Relaxed structures from a DFT study of a vacancy of Bi in free-standing monolayer BiOCl

They can include metastable forms and reference structures, such as a clean host or a free molecule. Learned potentials proposed many of the starting structures, and made any amorphous part.

A slab (Bi49Cl50O50, charge +2, net moment 1 μB), relaxed in r2SCAN+rVV10:
149
Lattice="19.2536 0 0 0 19.2536 0 0 0 21" pbc="T T F"
Cl 19.231 3.933 7.747
Cl 19.214 15.276 7.734
Cl 3.928 19.233 7.746
Cl 15.272 19.218 7.734
Cl 3.87 3.874 7.807
Cl 7.698 3.853 7.806
Cl 11.53 3.857 7.795
Cl 15.349 3.869 7.805
Cl 3.849 7.703 7.807
Cl 7.715 7.719 7.804
Cl 11.543 7.727 7.81
Cl 15.372 7.708 7.807
Cl 19.234 7.686 7.8
Cl 3.853 11.533 7.795
Cl 7.723 11.545 7.81
Cl 11.573 11.576 7.794
Cl 15.379 11.558 7.813
Cl 19.215 11.551 7.796
Cl 3.865 15.349 7.805
Cl 7.706 15.374 7.806
Cl 11.555 15.383 7.812
Cl 15.359 15.36 7.82
Cl 7.681 19.236 7.799
Cl 11.55 19.217 7.795
Cl 19.208 19.21 7.775
Bi 13.409 13.411 9.115
Bi 17.379 13.453 9.103
Bi 13.451 17.381 9.104
Bi 1.87 1.873 9.214
Bi 5.724 1.909 9.177
Bi 9.597 1.921 9.168
Bi 17.356 1.872 9.224
Bi 13.468 1.951 9.154
Bi 1.905 5.727 9.179
Bi 17.333 5.73 9.177
Bi 5.752 5.755 9.166
Bi 9.609 5.769 9.162
Bi 13.471 5.765 9.166
Bi 1.918 9.599 9.17
Bi 5.766 9.612 9.163
Bi 9.602 9.605 9.159
Bi 13.483 9.605 9.178
Bi 17.342 9.575 9.158
Bi 1.95 13.47 9.154
Bi 5.762 13.473 9.166
Bi 9.603 13.486 9.177
Bi 5.729 17.335 9.175
Bi 9.573 17.344 9.157
Bi 1.87 17.359 9.223
Bi 17.397 17.398 9.159
O 19.232 2.034 10.324
O 19.223 17.152 10.324
O 2.032 19.235 10.323
O 17.15 19.225 10.324
O 3.835 1.947 10.449
O 7.678 1.922 10.437
O 11.54 1.929 10.415
O 1.944 3.837 10.449
O 5.782 3.846 10.436
O 9.606 3.835 10.429
O 17.277 3.836 10.449
O 13.442 3.852 10.428
O 19.238 5.743 10.439
O 3.843 5.785 10.437
O 7.697 5.782 10.444
O 11.533 5.783 10.445
O 15.382 5.784 10.437
O 1.919 7.681 10.439
O 5.779 7.7 10.445
O 9.624 7.704 10.44
O 13.454 7.699 10.447
O 17.32 7.677 10.438
O 3.833 9.609 10.431
O 7.701 9.626 10.44
O 15.408 9.607 10.441
O 19.239 9.595 10.423
O 1.926 11.543 10.417
O 5.78 11.535 10.445
O 17.318 11.537 10.409
O 13.48 11.566 10.447
O 3.85 13.444 10.429
O 7.697 13.457 10.447
O 11.563 13.484 10.448
O 15.393 13.487 10.435
O 19.247 13.492 10.41
O 5.782 15.384 10.436
O 9.605 15.412 10.44
O 13.485 15.397 10.435
O 17.254 15.369 10.449
O 3.834 17.28 10.449
O 7.674 17.323 10.436
O 11.535 17.322 10.407
O 5.739 19.24 10.437
O 9.593 19.242 10.42
O 13.49 19.249 10.409
O 15.364 1.953 10.454
O 11.55 9.638 10.453
O 9.636 11.553 10.453
O 1.951 15.367 10.453
O 15.368 17.256 10.45
Bi 15.367 15.368 11.448
Bi 7.648 -0.001 11.697
Bi 15.436 0.056 11.685
Bi 19.238 3.692 11.715
Bi 3.817 3.82 11.738
Bi 7.673 3.839 11.698
Bi 11.537 3.835 11.695
Bi 15.403 3.842 11.739
Bi 19.25 7.65 11.699
Bi 3.836 7.676 11.699
Bi 7.684 7.687 11.706
Bi 11.54 7.679 11.707
Bi 15.401 7.662 11.713
Bi 3.832 11.539 11.697
Bi 7.677 11.543 11.707
Bi 11.516 11.519 11.676
Bi 15.463 11.484 11.71
Bi 19.246 11.559 11.699
Bi 0.055 15.438 11.685
Bi 3.841 15.406 11.739
Bi 7.66 15.404 11.712
Bi 11.482 15.465 11.71
Bi 3.693 19.24 11.711
Bi 11.556 19.249 11.698
Cl 1.987 1.992 13.03
Cl 17.214 1.998 13.033
Cl 17.381 13.33 13.025
Cl 1.995 17.214 13.032
Cl 13.327 17.386 13.025
Cl 5.795 1.943 13.064
Cl 9.617 1.914 13.053
Cl 13.437 1.916 13.057
Cl 1.94 5.795 13.064
Cl 5.799 5.801 13.072
Cl 9.623 5.788 13.067
Cl 13.438 5.803 13.078
Cl 17.282 5.79 13.072
Cl 1.912 9.622 13.055
Cl 5.786 9.626 13.068
Cl 13.488 9.649 13.081
Cl 17.306 9.641 13.06
Cl 9.653 9.655 13.074
Cl 1.913 13.441 13.058
Cl 5.802 13.442 13.079
Cl 9.647 13.493 13.081
Cl 5.788 17.285 13.072
Cl 9.637 17.31 13.059
Cl 13.994 14 13.178
Cl 16.605 16.607 13.266

A slab (Bi49Cl50O50, charge +1), relaxed in r2SCAN+rVV10:
149
Lattice="19.2536 0 0 0 19.2536 0 0 0 21" pbc="T T F"
Cl 0.155 3.859 7.754
Cl 3.845 15.4 7.796
Cl 15.422 19.083 7.778
Cl 3.852 3.828 7.861
Cl 7.685 3.819 7.917
Cl 11.532 3.85 7.911
Cl 15.369 3.877 7.898
Cl 0.015 7.732 7.898
Cl 3.873 7.734 7.904
Cl 7.692 7.707 7.922
Cl 11.531 7.717 7.914
Cl 15.394 7.717 7.911
Cl 0.002 11.541 7.916
Cl 3.853 11.556 7.92
Cl 7.673 11.58 7.927
Cl 11.535 11.566 7.924
Cl 15.421 11.561 7.914
Cl 0.064 15.429 7.907
Cl 7.662 15.431 7.93
Cl 11.516 15.385 7.908
Cl 15.442 15.413 7.888
Cl 3.845 19.217 7.893
Cl 7.678 19.23 7.926
Cl 11.524 19.228 7.903
Cl 0.062 19.218 7.957
Bi 2.106 17.1 9.008
Bi 1.855 2.158 9.113
Bi 17.135 17.415 9.189
Bi 17.41 1.844 9.307
Bi 5.767 1.93 9.291
Bi 9.638 1.928 9.287
Bi 13.501 1.932 9.306
Bi 5.773 5.781 9.301
Bi 9.637 5.775 9.282
Bi 13.492 5.757 9.267
Bi 17.322 5.75 9.305
Bi 1.92 5.856 9.282
Bi 1.928 9.614 9.299
Bi 5.776 9.618 9.298
Bi 9.619 9.628 9.296
Bi 13.471 9.612 9.283
Bi 17.324 9.609 9.285
Bi 1.9 13.4 9.297
Bi 5.79 13.456 9.31
Bi 9.629 13.478 9.299
Bi 13.468 13.48 9.3
Bi 17.306 13.465 9.29
Bi 9.634 17.324 9.297
Bi 13.412 17.331 9.287
Bi 5.822 17.37 9.305
O 0.071 2.014 10.394
O 17.21 19.22 10.421
O 3.779 1.843 10.529
O 15.403 1.935 10.55
O 5.755 3.815 10.542
O 13.466 3.847 10.537
O 17.327 3.836 10.543
O 1.969 3.891 10.476
O 0.012 5.769 10.528
O 3.86 5.803 10.549
O 11.544 5.778 10.549
O 15.405 5.779 10.535
O 13.469 7.703 10.548
O 15.428 13.483 10.542
O 1.917 15.398 10.452
O 17.391 15.439 10.536
O 15.369 17.285 10.504
O 3.738 17.418 10.506
O 13.49 19.239 10.537
O 5.793 0.004 10.608
O 9.644 0 10.564
O 7.703 1.913 10.558
O 11.567 1.923 10.551
O 9.621 3.845 10.555
O 7.691 5.76 10.561
O 1.933 7.711 10.57
O 5.789 7.701 10.561
O 9.614 7.7 10.553
O 17.322 7.683 10.551
O 3.86 9.631 10.573
O 7.697 9.637 10.577
O 11.544 9.636 10.555
O 15.396 9.629 10.556
O 19.248 9.605 10.561
O 1.918 11.533 10.579
O 17.331 11.543 10.559
O 5.767 11.562 10.573
O 9.607 11.563 10.572
O 13.482 11.559 10.561
O 19.247 13.445 10.585
O 3.831 13.481 10.561
O 7.674 13.498 10.573
O 11.543 13.467 10.558
O 5.725 15.445 10.554
O 9.612 15.398 10.574
O 13.448 15.391 10.553
O 7.703 17.339 10.571
O 11.542 17.32 10.569
O 0.512 17.684 10.731
O 0.928 18.473 11.679
Bi 7.794 0.012 11.844
Bi 11.626 0.013 11.825
Bi 15.558 0.014 11.825
Bi 0.002 3.669 11.809
Bi 3.796 3.837 11.814
Bi 15.441 3.814 11.825
Bi 7.711 3.858 11.802
Bi 11.573 3.855 11.821
Bi 19.235 7.621 11.828
Bi 3.861 7.681 11.845
Bi 7.707 7.698 11.832
Bi 11.557 7.69 11.816
Bi 15.395 7.676 11.82
Bi 3.863 11.528 11.84
Bi 7.707 11.542 11.845
Bi 11.548 11.545 11.831
Bi 15.385 11.532 11.802
Bi 19.241 11.457 11.839
Bi 3.826 15.401 11.764
Bi 7.71 15.398 11.833
Bi 11.563 15.393 11.844
Bi 15.404 15.45 11.829
Bi 3.996 0.069 11.898
Bi 19.16 15.261 11.864
Cl 1.98 1.985 13.12
Cl 17.289 1.972 13.121
Cl 17.269 17.238 13.114
Cl 5.685 1.83 13.232
Cl 9.622 1.92 13.204
Cl 13.463 1.937 13.189
Cl 1.965 5.767 13.171
Cl 5.767 5.763 13.194
Cl 9.608 5.766 13.192
Cl 13.453 5.795 13.186
Cl 17.319 5.787 13.182
Cl 1.925 9.635 13.211
Cl 5.772 9.648 13.214
Cl 9.61 9.642 13.206
Cl 13.476 9.643 13.192
Cl 17.327 9.627 13.202
Cl 5.713 13.537 13.194
Cl 9.591 13.493 13.209
Cl 13.476 13.478 13.197
Cl 1.873 13.575 13.206
Cl 17.443 13.575 13.229
Cl 9.607 17.321 13.211
Cl 13.481 17.278 13.181
Cl 5.676 17.394 13.212
Cl 1.793 17.475 13.246

A slab (Bi49Cl50O50, net moment 1 μB), relaxed in r2SCAN+rVV10:
149
Lattice="19.2536 0 0 0 19.2536 0 0 0 21" pbc="T T F"
Cl 0.006 0.038 7.847
Cl 0.163 3.859 7.754
Cl 3.812 15.431 7.805
Cl 15.39 19.119 7.786
Cl 3.839 3.8 7.877
Cl 7.682 3.815 7.923
Cl 11.522 3.856 7.905
Cl 15.352 3.895 7.882
Cl 0.014 7.728 7.896
Cl 3.872 7.717 7.903
Cl 7.691 7.693 7.919
Cl 11.53 7.717 7.908
Cl 15.394 7.726 7.905
Cl 0.006 11.535 7.912
Cl 3.854 11.535 7.905
Cl 7.689 11.563 7.921
Cl 11.548 11.563 7.916
Cl 15.428 11.564 7.918
Cl 0.104 15.433 7.86
Cl 7.69 15.425 7.913
Cl 11.532 15.385 7.903
Cl 15.442 15.414 7.891
Cl 3.871 19.225 7.877
Cl 7.691 19.239 7.928
Cl 11.528 19.235 7.901
Bi 2.064 17.112 9.034
Bi 1.829 2.108 9.146
Bi 17.194 17.428 9.216
Bi 5.731 1.891 9.321
Bi 9.623 1.921 9.297
Bi 13.492 1.933 9.305
Bi 17.385 1.863 9.282
Bi 1.919 5.833 9.295
Bi 5.76 5.759 9.317
Bi 9.625 5.77 9.291
Bi 13.483 5.766 9.273
Bi 17.318 5.764 9.311
Bi 1.928 9.61 9.31
Bi 5.775 9.615 9.304
Bi 9.618 9.628 9.3
Bi 13.479 9.625 9.291
Bi 17.333 9.625 9.295
Bi 1.914 13.399 9.319
Bi 5.775 13.468 9.333
Bi 9.632 13.477 9.299
Bi 13.491 13.493 9.305
Bi 17.348 13.498 9.324
Bi 9.636 17.322 9.303
Bi 13.441 17.334 9.291
Bi 5.814 17.353 9.323
O 0.028 2.045 10.383
O 17.193 19.251 10.405
O 1.961 3.872 10.486
O 13.457 3.858 10.537
O 17.306 3.856 10.547
O 0.008 5.766 10.535
O 15.396 5.793 10.536
O 1.93 15.4 10.47
O 17.418 15.464 10.544
O 15.39 17.294 10.51
O 3.771 17.39 10.515
O 0.258 17.51 10.475
O 13.495 19.244 10.542
O 9.646 -0.001 10.572
O 3.759 1.81 10.552
O 7.698 1.902 10.571
O 11.564 1.924 10.557
O 15.387 1.951 10.553
O 5.741 3.798 10.56
O 9.614 3.842 10.565
O 7.683 5.748 10.569
O 3.852 5.79 10.563
O 11.538 5.78 10.553
O 1.93 7.706 10.577
O 5.786 7.692 10.565
O 9.612 7.697 10.557
O 13.468 7.711 10.553
O 17.323 7.687 10.555
O 3.863 9.625 10.574
O 7.7 9.627 10.577
O 11.548 9.638 10.556
O 15.404 9.637 10.563
O 19.248 9.608 10.571
O 1.917 11.523 10.585
O 5.781 11.554 10.574
O 9.617 11.559 10.569
O 13.494 11.567 10.565
O 17.342 11.556 10.565
O 3.835 13.449 10.554
O 0.016 13.466 10.601
O 7.686 13.484 10.573
O 11.553 13.47 10.556
O 15.447 13.497 10.551
O 5.766 15.435 10.551
O 9.618 15.395 10.571
O 13.465 15.397 10.559
O 7.714 17.341 10.576
O 11.55 17.322 10.57
O 5.781 19.236 10.631
O 0.763 18.636 10.993
Bi 7.777 0.002 11.849
Bi 11.617 0.008 11.825
Bi 15.549 0.031 11.812
Bi 19.231 3.683 11.807
Bi 3.778 3.799 11.827
Bi 7.697 3.845 11.81
Bi 15.426 3.827 11.827
Bi 11.565 3.854 11.821
Bi 19.238 7.638 11.83
Bi 3.858 7.676 11.847
Bi 7.701 7.695 11.834
Bi 11.553 7.695 11.815
Bi 15.394 7.688 11.822
Bi 3.868 11.545 11.837
Bi 7.708 11.542 11.847
Bi 15.399 11.55 11.81
Bi 19.249 11.498 11.845
Bi 11.552 11.554 11.827
Bi 7.697 15.39 11.823
Bi 11.57 15.397 11.837
Bi 3.777 15.455 11.834
Bi 15.438 15.46 11.832
Bi 3.94 -0.001 11.936
Bi 19.227 15.374 11.903
Cl 1.958 1.951 13.108
Cl 17.267 1.998 13.14
Cl 17.306 17.252 13.124
Cl 5.674 1.813 13.246
Cl 9.625 1.922 13.221
Cl 13.46 1.944 13.204
Cl 1.959 5.76 13.186
Cl 5.767 5.757 13.21
Cl 9.607 5.764 13.205
Cl 13.447 5.805 13.202
Cl 17.311 5.795 13.198
Cl 1.925 9.62 13.223
Cl 5.79 9.629 13.225
Cl 9.62 9.632 13.217
Cl 13.48 9.646 13.204
Cl 17.323 9.628 13.214
Cl 1.906 13.526 13.2
Cl 5.766 13.487 13.211
Cl 9.614 13.477 13.216
Cl 13.487 13.48 13.207
Cl 17.433 13.571 13.226
Cl 2.055 17.175 13.243
Cl 9.628 17.324 13.223
Cl 13.489 17.285 13.192
Cl 5.705 17.375 13.223

A slab (Bi49Cl50O50, net moment 1 μB), relaxed in r2SCAN+rVV10:
149
Lattice="19.2536 0 0 0 19.2536 0 0 0 21" pbc="T T F"
Cl 0.178 3.855 7.733
Cl 19.175 0.032 7.819
Cl 3.871 15.414 7.779
Cl 15.343 19.159 7.795
Cl 3.836 3.783 7.875
Cl 7.673 3.809 7.928
Cl 11.515 3.865 7.911
Cl 15.336 3.912 7.882
Cl 0.02 7.731 7.897
Cl 3.874 7.713 7.902
Cl 7.682 7.689 7.922
Cl 11.522 7.717 7.913
Cl 15.398 7.731 7.91
Cl 0.025 11.546 7.92
Cl 3.856 11.544 7.914
Cl 7.692 11.565 7.928
Cl 11.542 11.557 7.926
Cl 15.422 11.56 7.929
Cl 7.712 15.422 7.92
Cl 11.536 15.394 7.919
Cl 15.409 15.392 7.911
Cl 0.073 15.451 7.915
Cl 3.824 19.171 7.884
Cl 7.71 19.239 7.931
Cl 11.527 19.24 7.919
Bi 2.202 17.094 9.019
Bi 1.801 2.126 9.136
Bi 17.194 17.459 9.224
Bi 5.747 1.9 9.329
Bi 9.633 1.923 9.308
Bi 13.488 1.944 9.313
Bi 17.361 1.884 9.268
Bi 1.919 5.842 9.291
Bi 5.763 5.765 9.315
Bi 9.627 5.776 9.297
Bi 13.477 5.777 9.28
Bi 17.311 5.779 9.315
Bi 1.929 9.617 9.311
Bi 5.777 9.618 9.309
Bi 9.622 9.63 9.309
Bi 13.48 9.633 9.301
Bi 17.332 9.638 9.302
Bi 1.91 13.398 9.33
Bi 5.795 13.463 9.349
Bi 9.647 13.475 9.317
Bi 13.5 13.493 9.322
Bi 17.346 13.525 9.343
Bi 5.879 17.339 9.335
Bi 9.667 17.321 9.319
Bi 13.458 17.329 9.316
O 17.151 0.043 10.393
O 0.009 2.059 10.369
O 3.769 1.797 10.55
O 1.961 3.869 10.475
O 13.449 3.879 10.547
O 0.01 5.767 10.533
O 15.395 5.805 10.539
O 1.932 15.43 10.494
O 15.393 17.303 10.546
O 3.829 17.367 10.493
O 9.653 0.006 10.585
O 13.499 0.002 10.562
O 7.701 1.908 10.579
O 11.564 1.934 10.573
O 15.367 1.979 10.567
O 5.737 3.79 10.559
O 9.613 3.849 10.574
O 17.298 3.872 10.555
O 7.676 5.746 10.573
O 3.851 5.786 10.562
O 11.531 5.79 10.56
O 1.933 7.706 10.574
O 5.784 7.69 10.565
O 9.604 7.697 10.565
O 13.466 7.716 10.566
O 17.328 7.692 10.559
O 0 9.614 10.574
O 3.866 9.624 10.577
O 7.696 9.627 10.586
O 11.543 9.633 10.565
O 15.409 9.635 10.567
O 1.927 11.528 10.585
O 5.787 11.557 10.582
O 9.619 11.552 10.582
O 13.488 11.556 10.58
O 17.346 11.557 10.578
O 0.031 13.463 10.605
O 3.842 13.462 10.562
O 7.701 13.479 10.591
O 11.555 13.465 10.579
O 15.436 13.485 10.567
O 5.798 15.429 10.562
O 9.633 15.393 10.587
O 13.465 15.396 10.575
O 17.396 15.44 10.584
O 7.739 17.339 10.597
O 11.559 17.328 10.592
O 0.854 18.304 10.571
O 5.805 19.236 10.636
O 19.13 17.428 10.705
Bi 11.626 0.012 11.848
Bi 15.53 0.05 11.819
Bi 19.214 3.69 11.802
Bi 3.772 3.805 11.816
Bi 15.418 3.846 11.836
Bi 7.704 3.854 11.815
Bi 11.565 3.864 11.832
Bi 19.242 7.641 11.831
Bi 3.858 7.681 11.848
Bi 7.698 7.697 11.841
Bi 11.552 7.701 11.826
Bi 15.394 7.7 11.828
Bi 3.868 11.549 11.845
Bi 11.562 11.551 11.844
Bi 15.408 11.558 11.829
Bi 7.721 15.38 11.846
Bi 3.982 0.025 11.945
Bi 7.798 0.005 11.863
Bi 7.716 11.536 11.86
Bi 19.246 11.501 11.854
Bi 0.016 15.368 11.923
Bi 11.59 15.394 11.858
Bi 3.8 15.451 11.85
Bi 15.47 15.458 11.859
Cl 1.954 1.915 13.08
Cl 17.266 2.02 13.15
Cl 9.618 1.933 13.236
Cl 13.453 1.959 13.222
Cl 1.958 5.75 13.183
Cl 5.755 5.744 13.21
Cl 9.591 5.764 13.216
Cl 13.442 5.815 13.215
Cl 17.322 5.802 13.202
Cl 1.936 9.616 13.225
Cl 5.787 9.621 13.232
Cl 9.609 9.621 13.23
Cl 13.475 9.634 13.218
Cl 17.333 9.623 13.22
Cl 1.957 13.496 13.213
Cl 5.772 13.491 13.221
Cl 9.615 13.47 13.237
Cl 13.471 13.461 13.225
Cl 17.379 13.497 13.24
Cl 2.04 17.157 13.227
Cl 17.281 17.228 13.174
Cl 9.634 17.334 13.241
Cl 13.475 17.305 13.212
Cl 5.723 17.367 13.232
Cl 5.66 1.793 13.267

A slab (Bi49Cl50O50, net moment 1 μB), relaxed in r2SCAN+rVV10:
149
Lattice="19.2536 0 0 0 19.2536 0 0 0 21" pbc="T T F"
Cl 0.001 -0.001 7.833
Cl 3.967 -0.002 7.809
Cl 15.286 0 7.81
Cl 19.251 3.965 7.809
Cl 0 15.287 7.809
Cl 7.718 -0.002 7.895
Cl 11.534 0 7.896
Cl 3.893 3.893 7.881
Cl 7.713 3.857 7.89
Cl 11.54 3.856 7.89
Cl 15.36 3.891 7.881
Cl -0.001 7.717 7.895
Cl 3.855 7.713 7.89
Cl 7.705 7.706 7.883
Cl 11.545 7.706 7.883
Cl 15.397 7.713 7.89
Cl 0 11.534 7.895
Cl 3.855 11.538 7.89
Cl 7.706 11.543 7.883
Cl 11.546 11.545 7.883
Cl 15.396 11.539 7.89
Cl 3.893 15.359 7.88
Cl 7.713 15.394 7.89
Cl 11.539 15.396 7.89
Cl 15.358 15.361 7.881
Bi 1.883 1.881 9.285
Bi 5.752 1.918 9.279
Bi 9.628 1.913 9.282
Bi 13.504 1.916 9.279
Bi 17.373 1.882 9.286
Bi 1.918 5.753 9.279
Bi 5.769 5.768 9.269
Bi 9.628 5.772 9.275
Bi 13.488 5.766 9.27
Bi 17.339 5.75 9.279
Bi 1.913 9.627 9.281
Bi 5.774 9.628 9.275
Bi 9.628 9.627 9.264
Bi 13.481 9.627 9.275
Bi 17.341 9.625 9.281
Bi 1.918 13.502 9.279
Bi 5.769 13.488 9.269
Bi 9.628 13.482 9.276
Bi 13.488 13.487 9.269
Bi 17.34 13.501 9.279
Bi 5.751 17.34 9.28
Bi 9.627 17.342 9.282
Bi 13.503 17.337 9.279
Bi 1.881 17.373 9.284
Bi 17.373 17.371 9.286
O 2.051 0 10.393
O 17.203 -0.001 10.394
O 0.001 2.052 10.394
O 0 17.202 10.393
O 5.753 0 10.535
O 9.627 0 10.547
O 13.501 0 10.536
O 7.695 1.921 10.541
O 11.558 1.921 10.542
O 3.857 1.956 10.536
O 15.397 1.956 10.537
O 9.627 3.846 10.537
O 1.957 3.857 10.536
O 5.794 3.857 10.531
O 13.461 3.857 10.533
O 17.298 3.856 10.537
O 0.001 5.752 10.535
O 3.857 5.794 10.531
O 7.708 5.783 10.541
O 11.545 5.783 10.542
O 15.397 5.793 10.533
O 1.92 7.695 10.541
O 5.783 7.708 10.541
O 9.627 7.702 10.537
O 13.471 7.708 10.542
O 17.333 7.695 10.542
O 0 9.626 10.548
O 3.846 9.626 10.537
O 7.702 9.626 10.536
O 11.551 9.626 10.537
O 15.407 9.626 10.537
O 5.783 11.545 10.541
O 13.471 11.545 10.541
O 1.92 11.558 10.541
O 9.627 11.551 10.537
O 17.333 11.558 10.541
O 0.001 13.5 10.535
O 3.857 13.46 10.531
O 7.709 13.47 10.541
O 11.545 13.47 10.541
O 15.396 13.46 10.532
O 1.957 15.397 10.536
O 5.794 15.396 10.531
O 9.627 15.406 10.536
O 13.46 15.396 10.532
O 17.297 15.397 10.536
O 3.857 17.298 10.537
O 7.696 17.333 10.541
O 11.558 17.333 10.542
O 15.397 17.298 10.536
Bi 3.707 -0.001 11.779
Bi 7.671 -0.001 11.806
Bi 11.586 -0.001 11.807
Bi 15.548 -0.001 11.779
Bi 0.003 3.708 11.779
Bi 3.836 3.835 11.819
Bi 7.693 3.844 11.801
Bi 11.562 3.843 11.801
Bi 15.421 3.835 11.821
Bi 0 7.67 11.806
Bi 3.845 7.693 11.8
Bi 7.7 7.7 11.8
Bi 11.553 7.699 11.8
Bi 15.409 7.692 11.8
Bi -0.001 11.583 11.805
Bi 3.844 11.56 11.8
Bi 7.699 11.554 11.8
Bi 11.552 11.553 11.8
Bi 15.408 11.561 11.8
Bi 3.835 15.418 11.82
Bi 7.692 15.409 11.801
Bi 11.562 15.409 11.8
Bi 15.421 15.417 11.819
Bi 0.002 15.547 11.78
Cl 1.991 1.995 13.124
Cl 17.261 1.991 13.124
Cl 1.993 17.259 13.125
Cl 17.259 17.262 13.124
Cl 5.799 1.946 13.181
Cl 9.626 1.93 13.182
Cl 13.453 1.945 13.182
Cl 1.944 5.799 13.182
Cl 5.801 5.803 13.189
Cl 9.626 5.786 13.19
Cl 13.452 5.801 13.19
Cl 17.309 5.799 13.182
Cl 1.929 9.627 13.183
Cl 5.784 9.627 13.19
Cl 9.627 9.627 13.191
Cl 13.471 9.627 13.19
Cl 17.326 9.627 13.183
Cl 1.946 13.455 13.181
Cl 5.802 13.451 13.189
Cl 9.627 13.468 13.19
Cl 13.451 13.451 13.189
Cl 17.307 13.455 13.181
Cl 5.801 17.308 13.182
Cl 9.626 17.324 13.182
Cl 13.452 17.309 13.181

A slab (Bi49Cl50O50, net moment 1 μB), relaxed in r2SCAN+rVV10:
149
Lattice="19.2536 0 0 0 19.2536 0 0 0 21" pbc="T T F"
Cl 19.108 3.874 7.775
Cl 3.876 15.348 7.847
Cl 19.133 15.4 7.827
Cl 3.942 19.217 7.77
Cl 0.008 0.022 7.866
Cl 11.567 3.826 7.889
Cl 15.389 3.817 7.893
Cl 3.901 3.909 7.853
Cl 7.73 3.862 7.874
Cl 3.85 7.724 7.871
Cl 7.728 7.717 7.872
Cl 11.563 7.701 7.885
Cl 15.387 7.714 7.881
Cl 19.224 7.721 7.875
Cl 3.842 11.543 7.863
Cl 7.723 11.55 7.872
Cl 11.57 11.57 7.879
Cl 15.392 11.563 7.885
Cl 19.218 11.552 7.876
Cl 7.727 15.387 7.872
Cl 11.577 15.416 7.9
Cl 15.412 15.441 7.853
Cl 7.727 19.24 7.876
Cl 11.573 19.237 7.909
Cl 15.401 19.226 7.947
Bi 17.432 2.05 9.234
Bi 5.772 5.771 9.25
Bi 1.962 13.457 9.24
Bi 5.781 13.479 9.249
Bi 17.256 17.173 9.164
Bi 5.767 17.341 9.246
Bi 1.962 17.419 9.203
Bi 1.895 1.895 9.255
Bi 5.75 1.93 9.258
Bi 9.614 1.924 9.272
Bi 13.482 1.943 9.284
Bi 1.936 5.768 9.279
Bi 9.62 5.776 9.265
Bi 13.48 5.773 9.286
Bi 17.329 5.804 9.277
Bi 1.921 9.614 9.262
Bi 5.781 9.62 9.259
Bi 9.628 9.623 9.268
Bi 13.472 9.612 9.279
Bi 17.325 9.61 9.276
Bi 13.438 13.443 9.273
Bi 17.324 13.424 9.266
Bi 9.613 13.476 9.269
Bi 9.608 17.328 9.273
Bi 13.463 17.349 9.301
O 0.009 17.145 10.337
O 2.066 0.006 10.354
O 0.016 2.097 10.391
O 7.688 1.925 10.529
O 11.539 1.914 10.549
O 3.865 1.966 10.524
O 9.628 3.848 10.534
O 13.477 3.834 10.54
O 1.965 3.887 10.536
O 5.793 3.869 10.513
O 17.28 3.869 10.522
O 3.862 5.806 10.512
O 7.713 5.787 10.529
O 11.553 5.766 10.545
O 15.389 5.798 10.545
O 19.245 5.766 10.521
O 1.922 7.694 10.527
O 5.788 7.716 10.529
O 9.637 7.702 10.53
O 13.463 7.702 10.543
O 17.322 7.707 10.548
O 3.845 9.628 10.519
O 7.713 9.631 10.525
O 11.551 9.63 10.546
O 15.392 9.625 10.544
O 19.251 9.62 10.535
O 5.78 11.543 10.527
O 17.32 11.545 10.543
O 1.919 11.556 10.517
O 9.634 11.555 10.535
O 13.467 11.552 10.541
O 3.855 13.459 10.503
O 7.705 13.469 10.528
O 11.553 13.484 10.542
O 15.381 13.471 10.546
O 19.248 13.482 10.512
O 1.939 15.358 10.508
O 5.781 15.384 10.517
O 9.621 15.4 10.542
O 17.277 15.394 10.51
O 3.853 17.287 10.5
O 7.688 17.322 10.531
O 5.75 19.249 10.505
O 9.603 19.248 10.541
O 13.454 0.001 10.595
O 15.41 1.868 10.574
O 13.488 15.401 10.551
O 11.539 17.328 10.557
O 15.424 17.351 10.567
O 17.432 19.208 10.701
Bi 0.093 15.36 11.729
Bi 3.713 0.011 11.762
Bi 7.623 0.004 11.79
Bi 11.46 0.001 11.826
Bi 0.045 3.747 11.799
Bi 3.842 3.837 11.805
Bi 15.437 3.849 11.829
Bi 7.681 3.851 11.792
Bi 11.537 3.854 11.793
Bi 0.007 7.659 11.8
Bi 3.86 7.693 11.792
Bi 7.7 7.697 11.794
Bi 11.543 7.697 11.811
Bi 15.395 7.686 11.819
Bi 0.005 11.524 11.803
Bi 3.86 11.545 11.78
Bi 7.696 11.549 11.795
Bi 11.538 11.541 11.81
Bi 15.396 11.526 11.821
Bi 15.35 15.344 11.76
Bi 3.853 15.42 11.779
Bi 7.674 15.404 11.797
Bi 11.513 15.401 11.814
Cl 18.605 18.864 11.798
Bi 15.246 0.067 11.858
Cl 1.981 1.999 13.117
Cl 1.892 17.311 13.078
Cl 5.796 1.943 13.175
Cl 9.617 1.918 13.195
Cl 13.502 1.862 13.23
Cl 17.241 2.048 13.213
Cl 1.944 5.813 13.184
Cl 5.804 5.815 13.183
Cl 9.637 5.778 13.188
Cl 13.468 5.783 13.2
Cl 17.288 5.797 13.18
Cl 1.913 9.643 13.174
Cl 5.777 9.64 13.181
Cl 9.636 9.637 13.194
Cl 13.47 9.641 13.203
Cl 17.329 9.645 13.19
Cl 1.889 13.493 13.172
Cl 5.776 13.461 13.178
Cl 9.635 13.484 13.193
Cl 13.496 13.497 13.198
Cl 17.318 13.468 13.182
Cl 5.772 17.295 13.169
Cl 9.619 17.315 13.199
Cl 13.478 17.343 13.23
